Relaxed surfaces of Bi3Ga5O12 (Ia-3d)

Miller indices refer to the conventional cell with roughly a = 12.5 Å. A slab's termination, or an adsorbate's site, needn't be the most stable one. Unless it was free, the lattice is the bulk crystal's, which may come from another functional.

A (411) slab (48 Bi, 80 Ga and 192 O atoms), relaxed in r2SCAN+rVV10 with the first 124 atoms held:
320
Lattice="17.6729 0 0 -8.8364 18.7449 0 0 0 27.1602" pbc="T T F"
O 11.491 2.456 11.267
O -0.183 7.212 11.405
O 3.572 9.864 11.399
O 7.256 18.458 11.398
Ga 7.732 2.083 11.548
Bi 16.568 2.083 11.548
Ga -3.314 11.455 11.548
Bi 5.523 11.455 11.548
O 2.838 4.311 11.648
O 8.102 7.732 11.589
O -3.389 9.605 11.582
O 0.846 10.704 11.697
O -5.153 17.45 11.71
O 7.073 13.425 11.831
O 9.866 14.203 11.832
Ga 4.418 3.124 11.917
Ga 13.255 3.124 11.917
O 13.437 7.024 11.939
Ga 0 12.497 11.917
Ga 8.836 12.497 11.917
O 4.235 17.97 11.894
O 7.807 10.79 12.001
O 10.6 11.569 12.002
O 5.153 7.544 12.123
O -0.846 14.289 12.137
O 5.999 1.938 12.185
O -8.102 17.261 12.245
Ga 1.105 4.166 12.285
Bi 9.941 4.166 12.285
Bi -5.523 13.538 12.285
Ga 3.314 13.538 12.285
O 3.389 15.388 12.251
O 10.417 6.536 12.435
O -3.572 15.13 12.434
O 0.183 17.781 12.429
O 15.018 3.792 12.566
Bi 2.209 0.521 12.653
Bi 11.046 0.521 12.653
Ga 2.209 9.893 12.653
Ga 11.046 9.893 12.653
O 6.182 15.994 12.74
O 9.019 2.006 12.878
O 5.265 4.657 12.872
O 1.581 13.251 12.871
Bi 3.314 6.248 13.021
Ga 12.15 6.248 13.021
Bi 1.105 15.621 13.021
Ga 9.941 15.621 13.021
O 0.734 2.526 13.061
O 12.226 4.398 13.055
O -2.838 17.849 13.121
O 7.99 5.497 13.169
O -3.684 12.243 13.183
O 1.763 8.218 13.304
O -1.029 8.996 13.305
O 13.072 1.817 13.412
Ga 0 7.29 13.389
Ga 8.836 7.29 13.389
O 4.601 12.763 13.367
Ga -4.418 16.662 13.389
Ga 4.418 16.662 13.389
O 1.029 5.583 13.474
O -1.763 6.362 13.475
O 3.684 2.337 13.596
O 9.683 9.082 13.61
O 5.447 10.181 13.724
O -0.734 12.054 13.717
O -5.999 15.476 13.658
Bi -3.314 8.331 13.758
Ga 5.523 8.331 13.758
Ga -1.105 17.704 13.758
Bi 7.732 17.704 13.758
O 16.092 1.329 13.908
O 12.408 9.923 13.907
O 8.654 12.574 13.901
O 2.655 17.33 14.039
Ga -2.209 4.686 14.126
Ga 6.627 4.686 14.126
Bi -2.209 14.059 14.126
Bi 6.627 14.059 14.126
O 2.655 10.787 14.212
O 7.256 8.044 14.344
O -5.265 18.195 14.345
O 8.654 15.544 14.35
Bi 5.523 1.041 14.494
Ga 14.359 1.041 14.494
Ga -1.105 10.414 14.494
Bi 7.732 10.414 14.494
O -0.734 16.064 14.534
O 5.447 17.936 14.528
O 0.846 0.29 14.642
O 11.674 12.642 14.594
O 12.52 7.036 14.656
O 7.073 3.011 14.777
O 9.866 3.789 14.778
O 4.235 7.556 14.84
O 7.807 0.376 14.947
O 10.6 1.155 14.948
Ga 0 2.083 14.862
Ga 8.836 2.083 14.862
Ga -4.418 11.455 14.862
Ga 4.418 11.455 14.862
O 4.601 15.355 14.884
O -0.846 3.875 15.082
O -2.838 10.269 15.131
O -3.684 15.875 15.068
Ga 3.314 3.124 15.23
Bi 12.15 3.124 15.23
O 3.389 4.974 15.197
O 9.571 6.847 15.19
Bi 1.105 12.497 15.23
Ga 9.941 12.497 15.23
O 14.101 4.716 15.379
O 0.183 7.367 15.374
O 1.581 14.867 15.38
O 6.182 12.123 15.512
Bi 2.209 8.852 15.599
Bi 11.046 8.852 15.599
Ga -6.627 18.224 15.599
Ga 2.209 18.224 15.599
O 6.182 5.58 15.685
O 1.581 2.837 15.817
O 0.183 10.337 15.823
O -3.572 12.988 15.818
O 15.077 0.916 7.033
O -1.001 7.926 7.001
O 6.544 7.928 7.206
O 0.535 11.004 7.626
O 12.804 4.737 7.677
O 5.221 4.903 7.703
Bi 5.787 9.827 7.692
O 7.609 10.955 7.701
Ga -0.329 9.411 7.755
O -3.519 12.337 7.861
Ga 13.662 0.505 8.032
O 7.574 3.404 7.954
O 3.665 12.056 7.979
O 7.899 14.197 7.986
Ga 16.513 0.874 8.141
Bi 8.005 1.187 8.067
Ga 6.357 6.404 8.082
O -0.263 14.748 8.154
O 12.31 1.575 8.291
Ga -1.364 6.774 8.319
Ga -3.557 10.622 8.316
Bi 6.862 16.022 8.29
Bi -1.828 16.218 8.271
Bi 14.257 3.51 8.419
O -1.745 4.937 8.452
O 11.438 13.014 8.476
O -0.26 17.679 8.516
Ga 5.85 3.368 8.578
O -1.835 10.193 8.639
Bi -1.019 12.488 8.615
Ga 7.557 12.47 8.631
O 8.213 18.009 8.602
O 5.823 1.525 8.695
O 1.731 3.38 8.826
O 0.439 6.038 8.834
O 3.693 9.12 8.759
O 9.644 2.378 8.871
O 12.87 9.57 8.925
O 2.889 14.708 8.895
O -0.86 2.417 8.963
Ga 0.003 4.181 9.063
Ga 8.8 4.167 9.141
O 7.834 5.863 9.095
Ga -4.472 13.42 9.103
Ga 4.282 13.357 9.109
O -4.121 17.359 9.058
Bi 2.408 10.83 9.156
O 5.234 17.963 9.209
Bi 3.556 5.305 9.251
Ga 12.114 5.269 9.257
O 0.607 8.834 9.315
Bi 10.038 14.463 9.337
Ga 1.107 14.587 9.352
O 12.184 7.051 9.521
O 5.946 12.518 9.491
O -2.767 14.307 9.523
O 5.156 6.792 9.572
Bi 10.847 10.995 9.635
O -7.207 16.857 9.588
Ga 11.072 1.593 9.656
O -2.515 7.496 9.685
O 9.221 9.456 9.685
O 10.406 4.876 9.84
O 5.338 15.144 9.768
Ga 2.043 1.98 9.855
O 8.998 12.443 9.945
O 6.074 9.459 10.009
Ga 1.103 7.239 10.071
O 0.608 12.968 10.078
Ga -5.47 16.647 10.069
O 5.014 3.961 10.181
Bi 10.096 7.449 10.196
O -5.435 14.787 10.179
O 7.859 15.985 10.18
Bi 3.334 16.5 10.158
O 7.896 0.715 10.306
O 13.47 4.374 10.315
O 1.827 18.648 10.333
Ga 4.337 8.411 10.397
Ga 13.287 8.361 10.356
O -1.664 16.652 10.413
Ga 0.071 17.721 10.42
Ga 8.962 17.659 10.386
Bi 5.429 0.063 10.518
O -4.637 12.143 10.512
O 0.861 0.81 10.587
O 1.132 16.016 10.574
O 2.801 7.055 10.691
O 3.535 1.642 10.833
O 14.279 1.828 10.774
Ga 7.759 9.4 10.761
O 3.656 12.694 10.751
Ga 14.37 0 10.909
O 8.054 3.753 10.858
O -0.173 4.189 10.946
O -1.605 11.826 10.934
Bi -0.938 9.453 10.961
O 11.495 8.967 11.142
Ga -2.246 15.049 11.146
Bi -2.288 5.856 11.214
Bi 6.651 5.91 11.203
Ga 6.586 15.066 11.174
Ga 9.852 5.219 15.869
O 9.585 10.837 15.925
Bi -5.466 14.575 15.865
O 14.022 1.924 16.036
Ga 3.287 14.635 15.976
O -2.89 7.457 16.074
O 3.363 12.779 16.098
Bi 1.083 5.186 16.156
O -0.961 13.845 16.21
O 7.785 17.292 16.167
O 4.693 2.558 16.289
O 4.207 10.178 16.333
O -7.041 16.595 16.338
Ga 13.177 6.236 16.42
Ga 4.462 6.251 16.38
Ga -0.158 15.615 16.377
Ga 8.8 15.6 16.363
O 12.504 10.63 16.502
O 9.848 13.878 16.461
O 7.043 14.683 16.451
Bi 7.62 7.342 16.607
O 0.977 17.329 16.619
O -0.59 1.588 16.673
Ga -1.136 7.314 16.685
Ga -3.299 16.706 16.701
Bi 5.512 16.667 16.668
O -3.522 18.538 16.654
O 8.795 2.207 16.825
O 11.446 5.128 16.805
O 3.508 18.358 16.97
O 2.713 0.539 17.056
Bi 15.497 3.858 17.108
O 7.208 9.686 17.088
Ga 6.592 12.98 17.15
Bi 6.647 3.614 17.165
O 2.859 7.089 17.221
O 12.404 7.754 17.209
O -1.573 16.583 17.172
O -0.881 5.606 17.322
O 5.572 7.549 17.254
Ga -2.303 12.989 17.27
O 8.744 5.294 17.393
Bi -3.28 9.433 17.431
Ga 7.791 18.677 17.423
Bi 7.839 0.154 17.475
Ga 5.41 9.366 17.47
O 3.513 15.649 17.48
Ga 13.493 1.069 17.633
Ga 4.528 1.2 17.646
O 11.932 2.348 17.656
O 9.773 8.771 17.689
Ga -0.131 10.38 17.675
Ga 8.852 10.5 17.686
O -1.855 11.251 17.728
O 0.775 12.133 17.703
O -4.632 15.901 17.696
O -1.131 8.742 17.829
O 4.835 4.942 17.88
O 13.845 5.119 17.941
O 8.047 12.233 17.92
O 6.02 18.537 17.889
Bi 1.247 1.826 18.041
O 1.534 9.485 18.051
O -5.671 13.001 18.09
O 6.281 1.702 18.233
Ga 10.126 2.142 18.177
O 1.765 4.413 18.155
Ga 11.878 11.141 18.206
O 0.627 15.296 18.164
Bi 3.545 11.951 18.343
O 5.259 13.059 18.341
O 9.119 15.667 18.263
Ga 3.458 3.987 18.434
Ga 2.932 8.454 18.443
Bi 2.107 16.974 18.431
Ga 10.225 5.339 18.524
Ga 1.053 13.637 18.644
Bi -6.845 16.847 18.631
O -8.478 18.592 18.577
O 9.734 0.456 18.734
Ga 11.317 8.225 18.673
O 10.156 11.225 18.806
Bi 9.77 13.46 18.793
O -2.932 13.806 18.765
O 3.527 2.23 18.885
O 14.216 2.302 18.874
Ga -4.613 14.393 18.903
O 4.371 9.347 19.026
O 12.439 9.649 19.136
O 10.271 3.656 19.231
Bi 12.785 3.768 19.22
O 10.881 6.666 19.503
O 2.542 13.42 19.555
O -6.109 15.027 19.739

A (321) slab (48 Bi, 80 Ga and 192 O atoms), relaxed in r2SCAN+rVV10 with the first 149 atoms held:
320
Lattice="10.8224 0 0 -3.6075 26.9958 0 0 0 29.084" pbc="T T F"
O 6.327 12.853 11.436
O 5.877 9.99 11.531
O 9.157 11.595 11.559
O 3.746 11.954 11.629
O 1.942 17.328 11.558
O 8.553 14.626 11.792
O 7.354 17.089 11.834
O 9.608 1.809 12.14
O 5.273 26.031 12.13
O 6.626 1.906 12.225
Ga 9.921 6.026 12.24
Bi 8.117 9.4 12.24
O 0.466 13.454 12.198
Bi 2.706 19.524 12.24
Ga 0.902 22.898 12.24
O -0.888 23.368 12.157
O 1.215 3.349 12.502
O 4.197 3.471 12.46
O 6.749 7.293 12.466
O -0.139 26.15 12.476
O 0.888 6.332 12.605
Bi 2.706 1.446 12.657
Bi 4.509 8.195 12.657
Ga 0 11.57 12.657
Ga 5.411 11.57 12.657
Bi 6.313 14.944 12.657
O -0.888 16.807 12.709
Bi -2.706 21.693 12.657
Ga -1.804 25.068 12.657
Ga 3.607 25.068 12.657
O 4.073 15.846 12.849
O -1.215 19.79 12.812
O 7.354 23.985 12.839
O 6.626 19.668 12.855
Ga 9.921 0.241 13.075
Bi 8.117 3.616 13.075
O -0.466 9.685 13.117
Bi 2.706 13.739 13.075
Ga 0.902 17.113 13.075
O 4.197 21.233 13.09
O 1.215 21.33 13.175
O 1.942 24.104 13.184
O -2.72 26.767 13.158
O 3.469 6.05 13.48
O 2.27 8.513 13.522
O 7.076 11.185 13.686
O 8.88 5.811 13.757
O 1.665 11.545 13.755
O 4.945 13.149 13.783
Ga 6.313 1.205 13.91
Ga 4.509 4.58 13.91
O 4.495 10.287 13.879
Bi -0.902 14.703 13.91
Bi 8.117 18.078 13.91
O 1.215 18.707 13.965
O 1.338 15.612 14.067
O 4.197 18.682 14.092
O 4.524 24.042 14.102
O 3.142 26.407 14.059
O 6.299 4.985 14.161
Ga 0.902 3.374 14.327
Ga 1.804 6.749 14.327
Ga 7.215 6.749 14.327
Ga 2.706 10.123 14.327
O -0.916 12.308 14.268
Ga 4.509 16.872 14.327
Ga 0 20.247 14.327
Ga 5.411 20.247 14.327
Ga 6.313 23.621 14.327
O 4.524 1.19 14.387
O 8.131 8.513 14.493
O 7.681 14.086 14.595
O 6.299 16.452 14.553
O 6.626 21.811 14.562
O -1.338 24.882 14.588
Ga -0.902 8.918 14.745
Ga 8.117 12.293 14.745
O -1.215 21.787 14.689
Bi 2.706 22.416 14.745
Bi 0.902 25.791 14.745
O 9.935 3.211 14.775
O 9.484 0.349 14.871
O 1.942 1.953 14.899
O 5.55 7.687 14.898
O 7.354 2.312 14.968
O 1.338 4.984 15.132
O 0.139 7.448 15.174
O 4.073 3.812 15.538
O 2.72 13.727 15.497
O -1.942 16.389 15.47
O -1.215 19.163 15.48
Bi 6.313 9.882 15.58
Ga 4.509 13.257 15.58
O 6.626 19.261 15.564
Ga -0.902 23.38 15.58
Bi -2.706 26.755 15.58
O 3.469 16.509 15.815
O 1.215 20.703 15.842
O 4.197 20.825 15.8
O 6.749 24.648 15.806
O 0.888 23.687 15.945
Ga 3.607 1.928 15.997
Ga 9.019 1.928 15.997
Bi 9.921 5.303 15.997
O 2.72 7.165 16.049
Bi 0.902 12.052 15.997
Ga 1.804 15.426 15.997
Ga 7.215 15.426 15.997
Bi 2.706 18.801 15.997
Bi 4.509 25.55 15.997
O 7.681 6.205 16.189
O -0.589 10.027 16.195
O 2.393 10.149 16.152
O 0.139 14.343 16.179
Bi 6.313 4.098 16.415
Ga 4.509 7.472 16.415
O 7.804 11.591 16.43
Ga -0.902 17.595 16.415
Bi -2.706 20.97 16.415
O 3.142 0.044 16.456
O 4.822 11.689 16.514
O 5.55 14.463 16.524
O 0.888 17.126 16.497
O 3.469 23.405 16.82
O 2.27 25.868 16.862
O -0.139 1.544 17.026
O 5.273 1.903 17.095
O 8.553 3.507 17.123
O -1.942 23.165 17.096
O 8.102 0.645 17.219
Bi 2.706 5.062 17.25
Bi 0.902 8.436 17.25
Ga 6.313 18.56 17.25
Ga 4.509 21.934 17.25
O 4.822 9.066 17.305
O 4.945 5.97 17.406
O 7.804 9.041 17.432
O 8.131 14.4 17.442
O 6.749 16.766 17.399
O 6.299 22.34 17.501
O 2.691 2.666 17.608
Ga 6.313 0.482 17.667
Ga 8.117 7.231 17.667
Ga 3.607 10.605 17.667
Ga 9.019 10.605 17.667
Ga -0.902 13.98 17.667
Ga 0.902 20.729 17.667
Ga 1.804 24.103 17.667
Ga 7.215 24.103 17.667
O -0.36 18.743 7.484
Ga -0.663 20.486 7.68
O 6.01 14.31 7.817
O -2.47 20.469 7.853
O 5.957 17.371 8.088
Ga 4.739 22.536 8.092
O 5.758 21.125 8.153
O 2.948 22.436 8.206
Bi 8.099 18.327 8.274
O 2.295 19.577 8.264
O 0.307 21.794 8.285
O 2.16 0.162 8.36
Ga 6.687 12.807 8.396
Bi -1.233 14.673 8.362
O 5.041 24.22 8.57
O -0.826 6.245 8.675
O 5.098 8.641 8.719
O 5.785 11.374 8.777
Bi 4.435 18.949 8.829
Bi 2.938 2.009 8.926
Ga 6.151 15.804 8.928
Ga 0.805 5.761 9.049
O -3.077 23.171 9.05
O 2.676 11.812 9.075
O 0.127 13.208 9.144
Bi 1.13 17.994 9.05
O 8.32 13.001 9.167
O 3.238 17.076 9.169
Ga 1.908 21.21 9.228
Bi 8.158 4.083 9.328
O 2.267 6.783 9.302
Ga 7.295 21.327 9.3
O -0.222 8.842 9.43
Bi -0.78 10.871 9.432
O 8.023 15.831 9.354
O 6.807 2.438 9.533
O 7.486 6.712 9.518
Ga 9.057 7.666 9.51
Ga 3.781 7.78 9.521
Bi 2.676 24.364 9.496
O 9.594 2.493 9.607
Ga 6.175 9.771 9.624
O 0.55 25.241 9.605
O 6.464 26.605 9.582
O 1.202 4.132 9.716
O 8.052 9.5 9.706
Bi 4.074 13.216 9.734
Bi -0.963 23.499 9.712
Ga -2.574 26.84 9.72
O 6.917 19.357 9.804
O 4.23 3.816 9.899
O -0.298 15.613 10.043
O -1.44 18.147 10.172
Bi 6.377 24.411 10.332
Bi 8.367 0.761 10.425
O 3.493 20.764 10.408
O 1.435 1.571 10.544
Ga 0.798 14.179 10.531
O 5.232 15.455 10.498
O 0.882 19.765 10.468
O -1.846 21.203 10.474
O 1.449 22.718 10.491
O 4.245 1.234 10.577
Ga 2.649 10.817 10.558
O 2.596 14.571 10.738
O -2.162 25.328 10.74
O 4.623 6.66 10.805
O 3.099 9.063 10.782
Ga 5.532 2.828 10.885
Ga 0.058 2.986 10.933
Ga 6.458 6.286 10.924
Ga 3.622 16.498 10.935
Ga 0.903 26.397 10.947
Ga -1.834 16.452 11.002
Ga -0.886 19.728 10.99
O 6.324 21.872 10.977
O 0.84 10.841 11.069
Ga 8.111 13.009 11.075
O 4.574 18.245 11.129
O 6.806 4.49 11.189
Bi 2.967 4.907 11.203
O 2.682 26.004 11.217
O 9.614 4.497 11.286
O 3.99 23.677 11.26
O 9.454 7.592 11.419
Ga 6.354 18.611 11.375
Ga 4.551 21.925 11.406
Bi 0.854 8.408 11.536
O 0.486 4.509 17.829
O 4.53 18.457 17.831
O -0.844 6.992 17.869
O 2.312 15.123 17.876
Bi 4.43 16.096 17.901
Ga 0.845 2.679 17.963
O 2.276 11.977 18.087
O -0.53 12.212 18.051
O -0.852 20.465 18.107
O 5.573 25.033 18.141
Ga -0.783 26.331 18.089
Bi 6.198 12.603 18.157
O -1.414 17.649 18.192
O 1.891 19.213 18.286
O 7.286 19.653 18.332
O -2.506 25.733 18.278
O 1.438 22.297 18.497
O 0.385 25.003 18.595
O 1.702 6.819 18.71
O -0.455 9.725 18.784
O 3.968 21.109 18.837
Ga 2.705 13.615 18.854
Ga 8.154 3.758 19.021
O 6.253 4.169 18.994
O 6.847 7.034 18.99
O 4.94 11.012 19.006
Bi 0.858 17.296 19.038
O 2.506 9.531 19.073
Bi 8.125 16.129 19.137
Ga 5.359 5.81 19.221
O 4.492 13.943 19.234
O -0.524 15.014 19.157
Bi 4.522 2.436 19.309
Ga -0.124 5.662 19.271
Bi 6.157 9.094 19.287
O 7.945 11.312 19.271
O 5.738 0.443 19.398
Bi 9.346 0.622 19.356
Ga 3.578 19.232 19.446
Ga -1.887 19.412 19.395
O 2.738 24.445 19.423
O 3.604 4.712 19.543
O 3.104 0.415 19.595
O 8.97 5.239 19.56
Ga 2.897 7.809 19.556
O 7.532 23.648 19.63
Bi 0.833 11.108 19.676
Bi -0.966 22.677 19.698
Ga 4.635 24.752 19.696
O 0.852 2.597 19.788
Bi 6.421 21.661 19.811
O 8.122 2.192 19.875
O 3.056 17.239 19.927
O 4.568 7.45 20.01
O 5.864 16.301 20.119
Ga -2.527 25.297 20.21
O -0.26 18.766 20.349
O 1.757 13.388 20.368
O 7.97 18.031 20.429
O -2.298 21.014 20.361
Bi 2.811 22.261 20.359
Bi 1.208 25.802 20.417
Ga 8.338 12.614 20.458
O 4.879 23.149 20.55
O 4.637 26.324 20.547
Ga 2.06 4.05 20.572
Ga 6.198 18.047 20.565
O 5.077 19.354 20.616
Ga 1.768 1.224 20.677
O 6.883 13.64 20.669
Ga 0.242 14.333 20.716
O 0.9 5.376 20.781
Ga 5.345 14.626 20.784
O 2.49 19.969 20.858
O -0.973 24.615 20.877
Ga 0.708 20.1 20.994
O -3.01 26.874 20.995
O -0.924 12.979 21.195
O 0.357 21.809 21.244
O 2.874 2.572 21.348
Ga 2.765 15.993 21.251
O 0.972 15.898 21.375
O 4.074 15.06 21.988

A (110) slab (48 Bi, 80 Ga and 192 O atoms), relaxed in r2SCAN+rVV10 with the first 168 atoms held:
320
Lattice="10.8224 0 0 -3.6075 20.4069 0 0 0 32.1329" pbc="T T F"
O 9.906 1.612 11.648
O 2.72 3.489 11.648
O 2.691 11.816 11.648
O 6.327 13.693 11.648
O 1.665 0.7 11.76
O 0.139 4.402 11.76
O 5.273 10.903 11.76
O 3.746 14.605 11.76
O 7.076 0.383 11.943
O 5.55 4.719 11.943
O -0.139 10.587 11.943
O -1.665 14.922 11.943
Ga 8.117 1.913 12.018
Ga 4.509 3.189 12.018
Bi 4.509 7.015 12.018
Bi 0.902 8.29 12.018
Ga 0.902 12.117 12.018
Ga 8.117 13.392 12.018
Bi -2.706 17.218 12.018
Bi 4.509 18.494 12.018
O 2.27 6.225 12.495
O 3.142 9.08 12.495
O 5.877 16.429 12.495
O 6.749 19.283 12.495
O 8.131 5.272 12.677
O 8.102 10.033 12.677
O 0.916 15.475 12.677
O 0.888 20.237 12.677
Ga 2.706 0 13.123
Bi 0.902 2.551 13.123
Ga -0.902 5.102 13.123
Bi 8.117 7.653 13.123
Ga 6.313 10.203 13.123
Bi 4.509 12.754 13.123
Ga 2.706 15.305 13.123
Bi 0.902 17.856 13.123
O -0.466 6.846 13.569
O 5.877 8.46 13.569
O 3.142 17.049 13.569
O -1.338 18.663 13.569
O 7.804 2.486 13.751
O 4.822 2.615 13.751
O 0.589 12.69 13.751
O 8.43 12.819 13.751
Bi 6.313 0.638 14.228
Bi 6.313 4.464 14.228
Ga 2.706 5.739 14.228
Ga 2.706 9.566 14.228
Bi -0.902 10.841 14.228
Bi -0.902 14.667 14.228
Ga 6.313 15.943 14.228
Ga 6.313 19.769 14.228
O 4.495 6.21 14.303
O 0.916 9.095 14.303
O -2.72 16.414 14.303
O 4.524 19.298 14.303
O 2.393 1.214 14.486
O -0.589 3.887 14.486
O 6 11.418 14.486
O 3.018 14.091 14.486
O 10.233 1.15 14.598
O 2.393 3.952 14.598
O 3.018 11.353 14.598
O 6 14.156 14.598
O 7.076 6.57 15.149
O 9.157 8.735 15.149
O -0.139 16.773 15.149
O 1.942 18.939 15.149
Ga 3.607 2.551 15.332
Ga 9.019 2.551 15.332
Ga 0 7.653 15.332
Ga 5.411 7.653 15.332
Ga 1.804 12.754 15.332
Ga 7.215 12.754 15.332
Ga -1.804 17.856 15.332
Ga 3.607 17.856 15.332
O 1.665 6.57 15.515
O 3.746 8.735 15.515
O 5.273 16.773 15.515
O 7.354 18.939 15.515
O 4.822 1.15 16.066
O 7.804 3.952 16.066
O 8.43 11.353 16.066
O 0.589 14.156 16.066
O 7.804 1.214 16.178
O 4.822 3.887 16.178
O 0.589 11.418 16.178
O -2.393 14.091 16.178
Bi 0.902 0.638 16.437
Bi 0.902 4.464 16.437
Ga 8.117 5.739 16.437
O -0.916 6.21 16.361
O 6.327 9.095 16.361
Ga 8.117 9.566 16.437
Bi 4.509 10.841 16.437
Bi 4.509 14.667 16.437
Ga 0.902 15.943 16.437
O 2.691 16.414 16.361
O -0.888 19.298 16.361
Ga 0.902 19.769 16.437
O 2.393 2.486 16.913
O 10.233 2.615 16.913
O 6 12.69 16.913
O 3.018 12.819 16.913
O 4.945 6.846 17.096
O 0.466 8.46 17.096
O -2.27 17.049 17.096
O 4.073 18.663 17.096
Ga 8.117 0 17.541
Bi 6.313 2.551 17.541
Ga 4.509 5.102 17.541
Bi 2.706 7.653 17.541
Ga 0.902 10.203 17.541
Bi -0.902 12.754 17.541
Ga -2.706 15.305 17.541
Bi 6.313 17.856 17.541
O 2.72 5.272 17.987
O 2.691 10.033 17.987
O 6.327 15.475 17.987
O 6.299 20.237 17.987
O 7.681 6.225 18.17
O 8.553 9.08 18.17
O 0.466 16.429 18.17
O 1.338 19.283 18.17
Ga 2.706 1.913 18.646
Ga 9.921 3.189 18.646
Bi -0.902 7.015 18.646
Bi 6.313 8.29 18.646
Ga 6.313 12.117 18.646
Ga 2.706 13.392 18.646
Bi 2.706 17.218 18.646
Bi -0.902 18.494 18.646
O 1.665 0.383 18.721
O 0.139 4.719 18.721
O 5.273 10.587 18.721
O 3.746 14.922 18.721
O 7.076 0.7 18.904
O 5.55 4.402 18.904
O -0.139 10.903 18.904
O -1.665 14.605 18.904
O 4.495 1.612 19.016
O 8.131 3.489 19.016
O 8.102 11.816 19.016
O 0.916 13.693 19.016
O 1.338 7.032 19.567
O 4.073 8.273 19.567
O 4.945 17.236 19.567
O -3.142 18.476 19.567
Ga 0 0 19.75
Ga 5.411 0 19.75
Ga 1.804 5.102 19.75
Ga 7.215 5.102 19.75
Ga -1.804 10.203 19.75
Ga 3.607 10.203 19.75
Ga 0 15.305 19.75
Ga 5.411 15.305 19.75
O 10.357 1.931 19.933
O 2.27 3.171 19.933
O 3.142 12.134 19.933
O 5.877 13.374 19.933
O 6.299 6.714 20.485
O -0.888 8.591 20.485
O -0.916 16.917 20.485
O 2.72 18.795 20.485
O 8.88 5.801 20.597
O 7.354 9.504 20.597
O 1.665 16.005 20.597
O 0.139 19.707 20.597
O 1.664 6.154 6.975
O 5.272 16.358 6.975
O 2.685 9.694 7.506
O 6.292 19.898 7.506
O 4.477 6.465 7.594
O -2.738 16.668 7.594
O 2.395 0.519 7.695
O 9.865 4.528 7.741
Bi 7.985 5.84 7.732
Bi 8.368 9.422 7.732
O 6.002 10.723 7.695
O 2.65 14.731 7.741
Bi 0.77 16.043 7.732
Bi 1.153 19.625 7.732
O -1.314 7.547 8.013
O 2.294 17.75 8.013
Ga 0.689 5.188 8.059
O 6.936 7.818 8.077
Ga 4.343 10.18 8.137
Ga 4.296 15.392 8.059
O -0.279 18.021 8.077
Ga -2.872 20.383 8.137
Bi 2.743 7.396 8.288
Bi 6.351 17.599 8.288
O 4.142 3.291 8.394
O 7.749 13.495 8.394
O 8.524 1.902 8.49
O 1.309 12.106 8.49
Ga 8.532 0.097 8.732
Ga 4.48 5.056 8.714
Ga 1.317 10.3 8.732
Ga 8.088 15.26 8.714
O 6.591 0.015 9.014
Bi 6.345 2.496 8.993
O -0.624 10.218 9.014
Bi -0.87 12.699 8.993
O 1.414 3.911 9.243
O 6.321 4.836 9.154
O 5.022 14.114 9.243
O -0.894 15.04 9.154
O 0.333 1.294 9.399
Bi 2.665 2.034 9.439
O 3.941 11.497 9.399
Bi 6.272 12.238 9.439
Bi 9.921 3.13 9.649
Bi 2.707 13.333 9.649
Ga 6.365 8.348 9.736
O 4.635 8.955 9.745
Ga -0.85 18.551 9.736
O -2.58 19.159 9.745
O 8.612 5.717 9.81
O 0.722 6.378 9.818
Ga -0.966 7.087 9.776
O 7.663 9.735 9.752
O 1.397 15.921 9.81
O 4.329 16.581 9.818
Ga 2.642 17.291 9.776
O 0.448 19.938 9.752
O 3.438 5.818 10.109
O 7.045 16.022 10.109
O 1.94 9.483 10.249
O 5.547 19.687 10.249
O 5.086 1.907 10.766
O 7.585 3.184 10.782
O -2.129 12.11 10.766
O 0.37 13.387 10.782
Ga 1.816 5.04 10.924
Ga 7.175 5.127 10.938
Ga 5.424 15.244 10.924
Ga -0.04 15.331 10.938
Ga -0.007 0.052 10.975
Ga -1.742 10.191 10.952
Ga 3.601 10.255 10.975
Ga 1.865 20.395 10.952
O 6.645 7.109 11.088
O -1.292 8.263 11.139
O -0.569 17.312 11.088
O 2.315 18.467 11.139
O 1.945 9.892 20.728
O 5.553 20.096 20.728
Bi 8.109 1.777 20.822
Bi 4.608 3.176 20.809
Ga 4.483 6.991 20.832
Ga 0.947 8.381 20.782
Bi 0.894 11.981 20.822
Bi 8.216 13.38 20.809
Ga -2.732 17.195 20.832
Ga 4.555 18.585 20.782
O 3.388 5.487 20.9
O 6.995 15.69 20.9
O 5.816 1.137 21.343
O -1.399 11.34 21.343
O 6.718 4.089 21.404
O -0.497 14.293 21.404
O 0.86 0.131 21.621
O 0.922 4.977 21.565
O 4.468 10.334 21.621
O 4.53 15.181 21.565
Ga 2.699 0.065 21.875
Ga -0.908 5.139 21.919
Ga 6.306 10.268 21.875
Ga 2.699 15.343 21.919
Bi 0.846 2.575 22.128
Bi 7.875 7.618 22.057
Bi 4.453 12.778 22.128
Bi 0.66 17.821 22.057
O 3.184 1.774 22.222
O 9.478 3.399 22.229
O 6.791 11.977 22.222
O 2.263 13.602 22.229
O 4.097 7.528 22.518
O 1.282 7.788 22.542
O -3.118 17.732 22.518
O 4.89 17.992 22.542
Bi 2.628 5.595 23.02
Bi 6.236 15.798 23.02
Ga 6.042 0.744 23.221
O 7.873 1.058 23.164
O 4.587 4.273 23.225
Ga 6.47 4.578 23.238
O 6.585 9.034 23.177
Ga -1.173 10.947 23.221
O 0.658 11.262 23.164
O 8.194 14.477 23.225
Ga -0.745 14.781 23.238
O -0.63 19.238 23.177
O 9.709 6.24 23.374
Ga -0.278 7.807 23.393
Bi 3.015 9.716 23.367
O 2.494 16.443 23.374
Ga 3.33 18.01 23.393
Bi 6.623 19.919 23.367
O 6.539 6.42 23.539
O -1.393 9.14 23.547
O -0.676 16.624 23.539
O 2.214 19.343 23.547
Ga 8.798 2.559 23.815
Ga 3.722 2.673 23.828
O 2.107 3.565 23.845
Ga 1.584 12.762 23.815
Ga 7.329 12.876 23.828
O 5.714 13.768 23.845
O 10.44 1.656 23.949
Ga 5.374 7.821 23.882
O 3.225 11.86 23.949
Ga -1.841 18.024 23.882
O 5.021 1.63 24.411
O 7.586 3.74 24.376
O 8.629 11.834 24.411
O 0.372 13.943 24.376
O 4.234 8.803 24.86
O -2.981 19.007 24.86
